Relaxed structures from a DFT study of the reaction InCH3(g) → InCH3* (adsorption of a growth species) on H-covered InP(001)-2×2; one H on each dimer

They can include metastable forms, forms that only their symmetry keeps from distorting, and reference structures, such as a clean host or a free molecule. Many lattices were held, and may come from another functional. Learned potentials proposed many of the starting structures, and made any amorphous part.

A slab (1 C, 19 H, 25 In and 32 P atoms), relaxed in r2SCAN+rVV10 with the first 28 atoms held:
77
Lattice="11.7716 0 0 0 11.7716 0 0 0 27.5" pbc="T T F"
H 0.703 0.703 6
H 6.588 0.703 6
H 2.24 2.24 6
H 8.126 2.24 6
H 5.183 5.183 6
H 11.069 5.183 6
H 0.703 6.588 6
H 6.588 6.588 6
H 2.24 8.126 6
H 8.126 8.126 6
H 5.183 11.069 6
H 11.069 11.069 6
P 1.472 1.472 6.929
P 7.357 1.472 6.929
P 4.414 4.414 6.929
P 10.3 4.414 6.929
P 1.472 7.357 6.929
P 7.357 7.357 6.929
P 4.414 10.3 6.929
P 10.3 10.3 6.929
In 2.943 0 8.4
In 8.829 0 8.4
In 0 2.943 8.4
In 5.886 2.943 8.4
In 2.943 5.886 8.4
In 8.829 5.886 8.4
In 0 8.829 8.4
In 5.886 8.829 8.4
P 4.465 1.459 9.891
P 10.235 1.565 9.874
P 7.444 4.352 9.874
P 1.459 4.457 9.866
P 10.351 7.338 9.884
P 4.357 7.443 9.873
P 1.565 10.234 9.864
P 7.338 10.351 9.869
In 0.04 0.03 11.135
In 3.016 3.032 11.243
In 5.903 5.896 11.164
In 8.886 8.899 11.222
In 5.938 0.029 11.488
In 8.892 3.02 11.536
In 0.059 5.911 11.476
In 3.011 8.898 11.523
P 1.509 1.506 12.545
P 7.387 7.389 12.55
P 4.424 4.53 12.648
P 10.353 10.379 12.587
P 1.534 7.391 13.042
P 7.4 1.524 13.07
P 10.385 4.458 13.097
P 4.481 10.344 13.093
In 11.62 8.941 14.236
In 9.128 0.006 14.303
In 2.926 0.294 14.265
In 0.138 2.717 14.305
In 5.669 3.057 14.283
In 8.786 6.137 14.251
In 5.992 8.594 14.294
In 3.18 5.904 14.442
P 2.284 3.669 15.5
P 6.663 5.198 15.48
P 8.138 9.613 15.451
P 0.772 11.098 15.463
P 9.707 8.052 15.718
P 10.983 0.882 15.847
P 3.849 2.106 15.818
P 5.127 6.773 15.881
H 0.725 6.486 16.068
H 1.94 7.792 16.293
H 1.935 3.949 16.842
H 7.032 4.876 16.808
C 1.195 7.16 16.795
H 7.851 9.898 16.808
H 1.136 10.788 16.799
H 1.711 6.569 17.559
In 11.449 8.519 17.943

A slab (1 C, 19 H, 25 In and 32 P atoms), relaxed in r2SCAN+rVV10 with the first 28 atoms held:
77
Lattice="11.7716 0 0 0 11.7716 0 0 0 27.5" pbc="T T F"
H 0.703 0.703 6
H 6.588 0.703 6
H 2.24 2.24 6
H 8.126 2.24 6
H 5.183 5.183 6
H 11.069 5.183 6
H 0.703 6.588 6
H 6.588 6.588 6
H 2.24 8.126 6
H 8.126 8.126 6
H 5.183 11.069 6
H 11.069 11.069 6
P 1.472 1.472 6.929
P 7.357 1.472 6.929
P 4.414 4.414 6.929
P 10.3 4.414 6.929
P 1.472 7.357 6.929
P 7.357 7.357 6.929
P 4.414 10.3 6.929
P 10.3 10.3 6.929
In 2.943 0 8.4
In 8.829 0 8.4
In 0 2.943 8.4
In 5.886 2.943 8.4
In 2.943 5.886 8.4
In 8.829 5.886 8.4
In 0 8.829 8.4
In 5.886 8.829 8.4
P 4.454 1.458 9.873
P 10.238 1.564 9.882
P 7.446 4.355 9.864
P 1.46 4.461 9.875
P 10.353 7.339 9.881
P 4.352 7.446 9.885
P 1.567 10.232 9.868
P 7.344 10.343 9.868
In 0.048 0.031 11.145
In 3.013 3.019 11.241
In 5.924 5.911 11.159
In 8.892 8.895 11.23
In 5.92 0.028 11.457
In 8.885 3.029 11.533
In 0.051 5.916 11.483
In 3.004 8.905 11.544
P 1.516 1.5 12.566
P 4.516 4.447 12.622
P 7.406 7.38 12.566
P 10.387 10.351 12.598
P 7.376 1.514 13.025
P 10.355 4.49 13.096
P 1.522 7.391 13.072
P 4.485 10.361 13.092
In 9.081 11.762 14.232
In 2.941 0.304 14.3
In 0.131 2.776 14.267
In 3.261 5.875 14.289
In 8.801 6.183 14.326
In 6.007 8.619 14.283
In 11.59 8.93 14.318
In 5.744 3.047 14.365
P 2.29 3.709 15.465
P 6.647 5.237 15.515
P 8.158 9.609 15.455
P 0.821 11.067 15.495
P 10.975 0.897 15.744
P 3.84 2.142 15.842
P 5.081 6.806 15.838
P 9.717 8.051 15.835
H 1.937 4.035 16.797
H 7.821 9.953 16.787
H 1.116 10.779 16.849
H 6.976 4.932 16.856
In 8.786 1.869 17.095
H 9.051 11.42 18.788
C 8.491 0.584 18.877
H 7.428 0.358 18.996
H 8.83 1.107 19.777

A slab (1 C, 19 H, 25 In and 32 P atoms), relaxed in r2SCAN+rVV10 with the first 28 atoms held:
77
Lattice="11.7716 0 0 0 11.7716 0 0 0 27.5" pbc="T T F"
H 0.703 0.703 6
H 6.588 0.703 6
H 2.24 2.24 6
H 8.126 2.24 6
H 5.183 5.183 6
H 11.069 5.183 6
H 0.703 6.588 6
H 6.588 6.588 6
H 2.24 8.126 6
H 8.126 8.126 6
H 5.183 11.069 6
H 11.069 11.069 6
P 1.472 1.472 6.929
P 7.357 1.472 6.929
P 4.414 4.414 6.929
P 10.3 4.414 6.929
P 1.472 7.357 6.929
P 7.357 7.357 6.929
P 4.414 10.3 6.929
P 10.3 10.3 6.929
In 2.943 0 8.4
In 8.829 0 8.4
In 0 2.943 8.4
In 5.886 2.943 8.4
In 2.943 5.886 8.4
In 8.829 5.886 8.4
In 0 8.829 8.4
In 5.886 8.829 8.4
P 4.465 1.456 9.888
P 10.236 1.563 9.879
P 7.447 4.353 9.872
P 1.457 4.459 9.868
P 10.351 7.338 9.885
P 4.36 7.446 9.872
P 1.559 10.244 9.865
P 7.339 10.353 9.872
In 0.035 0.031 11.154
In 3.002 3.015 11.238
In 5.919 5.91 11.159
In 8.884 8.896 11.226
In 5.938 0.036 11.493
In 8.896 3.026 11.539
In 0.056 5.912 11.481
In 3.016 8.912 11.513
P 1.492 1.517 12.569
P 4.45 4.502 12.616
P 7.388 7.396 12.566
P 10.353 10.365 12.604
P 1.545 7.402 13.029
P 7.405 1.53 13.072
P 10.377 4.464 13.103
P 4.47 10.362 13.092
In 9.124 0.005 14.312
In 2.918 0.305 14.283
In 0.129 2.741 14.336
In 5.679 3.059 14.293
In 8.794 6.148 14.272
In 5.984 8.62 14.296
In 11.63 8.933 14.253
In 3.202 5.885 14.355
P 2.286 3.699 15.499
P 6.643 5.22 15.483
P 8.105 9.64 15.472
P 0.775 11.089 15.48
P 9.711 8.044 15.736
P 3.846 2.128 15.825
P 10.983 0.877 15.854
P 5.089 6.787 15.854
H 1.954 4.015 16.837
H 6.987 4.898 16.818
H 7.805 9.933 16.825
H 1.109 10.757 16.816
In 0.102 7.182 17.21
H 11.322 9.431 18.789
C 0.174 8.549 18.957
H 1.205 8.867 19.137
H 11.588 8.037 19.856

A slab (1 C, 19 H, 25 In and 32 P atoms), relaxed in r2SCAN+rVV10 with the first 28 atoms held:
77
Lattice="11.7716 0 0 0 11.7716 0 0 0 27.5" pbc="T T F"
H 0.703 0.703 6
H 6.588 0.703 6
H 2.24 2.24 6
H 8.126 2.24 6
H 5.183 5.183 6
H 11.069 5.183 6
H 0.703 6.588 6
H 6.588 6.588 6
H 2.24 8.126 6
H 8.126 8.126 6
H 5.183 11.069 6
H 11.069 11.069 6
P 1.472 1.472 6.929
P 7.357 1.472 6.929
P 4.414 4.414 6.929
P 10.3 4.414 6.929
P 1.472 7.357 6.929
P 7.357 7.357 6.929
P 4.414 10.3 6.929
P 10.3 10.3 6.929
In 2.943 0 8.4
In 8.829 0 8.4
In 0 2.943 8.4
In 5.886 2.943 8.4
In 2.943 5.886 8.4
In 8.829 5.886 8.4
In 0 8.829 8.4
In 5.886 8.829 8.4
P 4.459 1.462 9.875
P 10.239 1.561 9.884
P 7.451 4.347 9.867
P 1.457 4.459 9.873
P 10.348 7.339 9.879
P 4.351 7.447 9.882
P 1.562 10.235 9.864
P 7.345 10.345 9.868
In 5.92 5.904 11.146
In 0.041 0.024 11.155
In 3.001 3.009 11.238
In 8.889 8.895 11.232
In 5.932 0.037 11.461
In 8.895 3.023 11.543
In 0.045 5.914 11.477
In 3 8.91 11.536
P 1.528 1.479 12.57
P 4.484 4.471 12.611
P 7.399 7.373 12.56
P 10.38 10.343 12.604
P 7.404 1.506 13.055
P 10.374 4.474 13.101
P 1.501 7.407 13.058
P 4.478 10.382 13.071
In 6.013 8.664 14.243
In 2.917 0.268 14.335
In 0.126 2.721 14.28
In 5.7 3.03 14.308
In 3.194 5.876 14.28
In 8.814 6.18 14.303
In 11.595 8.941 14.337
In 9.132 11.763 14.284
P 2.279 3.7 15.462
P 6.7 5.161 15.493
P 8.161 9.598 15.457
P 0.751 11.114 15.509
P 5.093 6.782 15.745
P 10.957 0.913 15.833
P 3.838 2.14 15.835
P 9.712 8.031 15.833
H 1.936 4.03 16.795
H 7.004 4.879 16.846
H 7.807 9.922 16.79
H 1.072 10.804 16.852
In 3.898 8.799 17.151
H 5.977 8.994 18.996
C 4.89 8.991 19.121
H 4.587 9.911 19.626
H 4.619 8.139 19.751

A slab (1 C, 19 H, 25 In and 32 P atoms), relaxed in r2SCAN+rVV10 with the first 28 atoms held:
77
Lattice="11.7716 0 0 0 11.7716 0 0 0 27.5" pbc="T T F"
H 0.703 0.703 6
H 6.588 0.703 6
H 2.24 2.24 6
H 8.126 2.24 6
H 5.183 5.183 6
H 11.069 5.183 6
H 0.703 6.588 6
H 6.588 6.588 6
H 2.24 8.126 6
H 8.126 8.126 6
H 5.183 11.069 6
H 11.069 11.069 6
P 1.472 1.472 6.929
P 7.357 1.472 6.929
P 4.414 4.414 6.929
P 10.3 4.414 6.929
P 1.472 7.357 6.929
P 7.357 7.357 6.929
P 4.414 10.3 6.929
P 10.3 10.3 6.929
In 2.943 0 8.4
In 8.829 0 8.4
In 0 2.943 8.4
In 5.886 2.943 8.4
In 2.943 5.886 8.4
In 8.829 5.886 8.4
In 0 8.829 8.4
In 5.886 8.829 8.4
P 4.466 1.453 9.88
P 10.237 1.562 9.88
P 7.452 4.347 9.867
P 1.453 4.466 9.869
P 10.355 7.337 9.881
P 4.35 7.449 9.881
P 1.566 10.232 9.866
P 7.337 10.355 9.868
In 0.041 0.023 11.145
In 5.921 5.906 11.143
In 2.997 3.008 11.22
In 8.892 8.905 11.214
In 5.933 0.033 11.488
In 8.895 3.022 11.541
In 0.052 5.918 11.488
In 3.007 8.91 11.543
P 7.39 7.399 12.539
P 1.505 1.502 12.553
P 4.481 4.462 12.594
P 10.366 10.359 12.596
P 7.407 1.512 13.071
P 10.367 4.474 13.101
P 1.519 7.404 13.073
P 4.471 10.374 13.105
In 2.919 0.325 14.305
In 0.125 2.73 14.295
In 5.682 3.029 14.303
In 3.211 5.841 14.29
In 8.817 6.21 14.264
In 6.034 8.656 14.277
In 11.58 8.944 14.307
In 9.135 11.768 14.3
P 6.669 5.198 15.438
P 2.263 3.706 15.479
P 8.177 9.6 15.467
P 0.768 11.109 15.479
P 10.978 0.898 15.839
P 5.101 6.76 15.776
P 9.722 8.028 15.826
P 3.833 2.16 15.855
H 1.954 4.062 16.812
H 7.035 4.933 16.787
H 7.823 9.912 16.802
H 1.099 10.787 16.818
In 4.753 5.37 18.307
H 7.194 6.883 18.474
C 6.644 6.244 19.172
H 7.313 5.449 19.518
H 6.373 6.848 20.045

A slab (1 C, 19 H, 25 In and 32 P atoms), relaxed in r2SCAN+rVV10 with the first 28 atoms held:
77
Lattice="11.7716 0 0 0 11.7716 0 0 0 27.5" pbc="T T F"
H 0.703 0.703 6
H 6.588 0.703 6
H 2.24 2.24 6
H 8.126 2.24 6
H 5.183 5.183 6
H 11.069 5.183 6
H 0.703 6.588 6
H 6.588 6.588 6
H 2.24 8.126 6
H 8.126 8.126 6
H 5.183 11.069 6
H 11.069 11.069 6
P 1.472 1.472 6.929
P 7.357 1.472 6.929
P 4.414 4.414 6.929
P 10.3 4.414 6.929
P 1.472 7.357 6.929
P 7.357 7.357 6.929
P 4.414 10.3 6.929
P 10.3 10.3 6.929
In 2.943 0 8.4
In 8.829 0 8.4
In 0 2.943 8.4
In 5.886 2.943 8.4
In 2.943 5.886 8.4
In 8.829 5.886 8.4
In 0 8.829 8.4
In 5.886 8.829 8.4
P 4.466 1.453 9.887
P 10.241 1.555 9.874
P 7.444 4.353 9.867
P 1.458 4.461 9.868
P 10.352 7.339 9.886
P 4.355 7.447 9.875
P 1.561 10.239 9.869
P 7.341 10.349 9.872
In 0.038 0.027 11.158
In 3.002 3.012 11.232
In 5.92 5.913 11.155
In 8.889 8.899 11.229
In 5.937 0.027 11.49
In 8.891 3.014 11.52
In 0.053 5.91 11.483
In 3.01 8.906 11.527
P 1.489 1.524 12.567
P 4.463 4.489 12.609
P 7.388 7.397 12.564
P 10.36 10.36 12.611
P 7.409 1.522 13.062
P 10.366 4.451 13.078
P 1.54 7.392 13.053
P 4.471 10.357 13.096
In 9.126 0.007 14.312
In 2.92 0.31 14.274
In 0.124 2.755 14.333
In 5.691 3.05 14.287
In 3.221 5.869 14.342
In 8.802 6.136 14.254
In 5.993 8.62 14.3
In 11.631 8.931 14.277
P 2.292 3.69 15.496
P 6.655 5.212 15.477
P 8.108 9.65 15.478
P 0.774 11.102 15.476
P 9.715 8.032 15.725
P 3.859 2.123 15.818
P 5.1 6.779 15.85
P 10.984 0.89 15.85
H 1.968 3.998 16.839
H 6.998 4.888 16.813
H 7.8 9.934 16.83
H 1.116 10.777 16.811
In 11.195 6.223 17.144
C 10.71 6.34 19.298
H 9.651 6.571 19.444
H 10.947 5.405 19.811
H 11.302 7.141 19.753

A slab (1 C, 19 H, 25 In and 32 P atoms), relaxed in r2SCAN+rVV10 with the first 28 atoms held:
77
Lattice="11.7716 0 0 0 11.7716 0 0 0 27.5" pbc="T T F"
H 0.703 0.703 6
H 6.588 0.703 6
H 2.24 2.24 6
H 8.126 2.24 6
H 5.183 5.183 6
H 11.069 5.183 6
H 0.703 6.588 6
H 6.588 6.588 6
H 2.24 8.126 6
H 8.126 8.126 6
H 5.183 11.069 6
H 11.069 11.069 6
P 1.472 1.472 6.929
P 7.357 1.472 6.929
P 4.414 4.414 6.929
P 10.3 4.414 6.929
P 1.472 7.357 6.929
P 7.357 7.357 6.929
P 4.414 10.3 6.929
P 10.3 10.3 6.929
In 2.943 0 8.4
In 8.829 0 8.4
In 0 2.943 8.4
In 5.886 2.943 8.4
In 2.943 5.886 8.4
In 8.829 5.886 8.4
In 0 8.829 8.4
In 5.886 8.829 8.4
P 4.467 1.452 9.886
P 10.242 1.561 9.873
P 7.446 4.354 9.868
P 1.455 4.463 9.872
P 10.352 7.339 9.887
P 4.354 7.442 9.874
P 1.559 10.238 9.867
P 7.342 10.346 9.867
In 0.035 0.026 11.153
In 3.002 3.011 11.228
In 5.92 5.911 11.158
In 8.885 8.896 11.232
In 5.938 0.023 11.483
In 8.897 3.02 11.523
In 0.051 5.913 11.49
In 3.005 8.898 11.522
P 1.502 1.508 12.562
P 4.474 4.471 12.611
P 7.374 7.406 12.568
P 10.347 10.373 12.606
P 7.429 1.505 13.048
P 10.357 4.469 13.094
P 1.523 7.406 13.063
P 4.482 10.333 13.081
In 2.916 0.247 14.254
In 0.107 2.732 14.297
In 5.747 3.04 14.272
In 3.239 5.888 14.313
In 8.804 6.189 14.274
In 6.011 8.636 14.334
In 11.574 8.932 14.284
In 9.105 11.754 14.339
P 2.219 3.76 15.477
P 6.66 5.21 15.477
P 8.181 9.572 15.494
P 0.767 11.094 15.474
P 3.83 2.142 15.723
P 10.984 0.89 15.846
P 9.745 8.003 15.816
P 5.098 6.769 15.851
H 1.912 4.044 16.83
H 7.002 4.884 16.812
H 7.861 9.881 16.837
H 1.113 10.772 16.809
In 5.472 0.466 17.12
C 5.227 0.697 19.306
H 4.328 1.273 19.538
H 6.095 1.224 19.715
H 5.162 11.492 19.793

A slab (1 C, 19 H, 25 In and 32 P atoms), relaxed in r2SCAN+rVV10 with the first 28 atoms held:
77
Lattice="11.7716 0 0 0 11.7716 0 0 0 27.5" pbc="T T F"
H 0.703 0.703 6
H 6.588 0.703 6
H 2.24 2.24 6
H 8.126 2.24 6
H 5.183 5.183 6
H 11.069 5.183 6
H 0.703 6.588 6
H 6.588 6.588 6
H 2.24 8.126 6
H 8.126 8.126 6
H 5.183 11.069 6
H 11.069 11.069 6
P 1.472 1.472 6.929
P 7.357 1.472 6.929
P 4.414 4.414 6.929
P 10.3 4.414 6.929
P 1.472 7.357 6.929
P 7.357 7.357 6.929
P 4.414 10.3 6.929
P 10.3 10.3 6.929
In 2.943 0 8.4
In 8.829 0 8.4
In 0 2.943 8.4
In 5.886 2.943 8.4
In 2.943 5.886 8.4
In 8.829 5.886 8.4
In 0 8.829 8.4
In 5.886 8.829 8.4
P 4.468 1.452 9.88
P 10.236 1.562 9.88
P 7.449 4.349 9.868
P 1.451 4.468 9.868
P 10.352 7.338 9.879
P 4.35 7.449 9.881
P 1.566 10.232 9.868
P 7.338 10.352 9.87
In 0.034 0.02 11.143
In 5.923 5.911 11.15
In 3.005 3.017 11.214
In 8.883 8.892 11.219
In 5.932 0.028 11.488
In 8.892 3.022 11.54
In 0.049 5.92 11.487
In 3.007 8.907 11.544
P 1.505 1.509 12.54
P 4.473 4.475 12.598
P 7.387 7.393 12.556
P 10.368 10.343 12.591
P 7.399 1.518 13.067
P 10.356 4.488 13.098
P 1.52 7.398 13.075
P 4.478 10.36 13.107
In 2.924 0.322 14.274
In 0.148 2.774 14.271
In 5.689 3.056 14.305
In 3.244 5.879 14.31
In 8.802 6.204 14.298
In 6.009 8.618 14.303
In 11.567 8.917 14.31
In 9.087 11.72 14.277
P 2.284 3.711 15.476
P 6.653 5.219 15.477
P 8.156 9.586 15.485
P 0.769 11.095 15.454
P 10.97 0.884 15.751
P 3.834 2.142 15.828
P 5.093 6.781 15.842
P 9.719 8.032 15.849
H 1.925 4.011 16.811
H 6.984 4.898 16.815
H 7.856 9.946 16.821
H 1.099 10.814 16.81
H 1.366 1.358 18.445
In 10.703 11.637 18.429
C 0.497 1.336 19.113
H 0.058 2.341 19.124
H 0.842 1.102 20.124
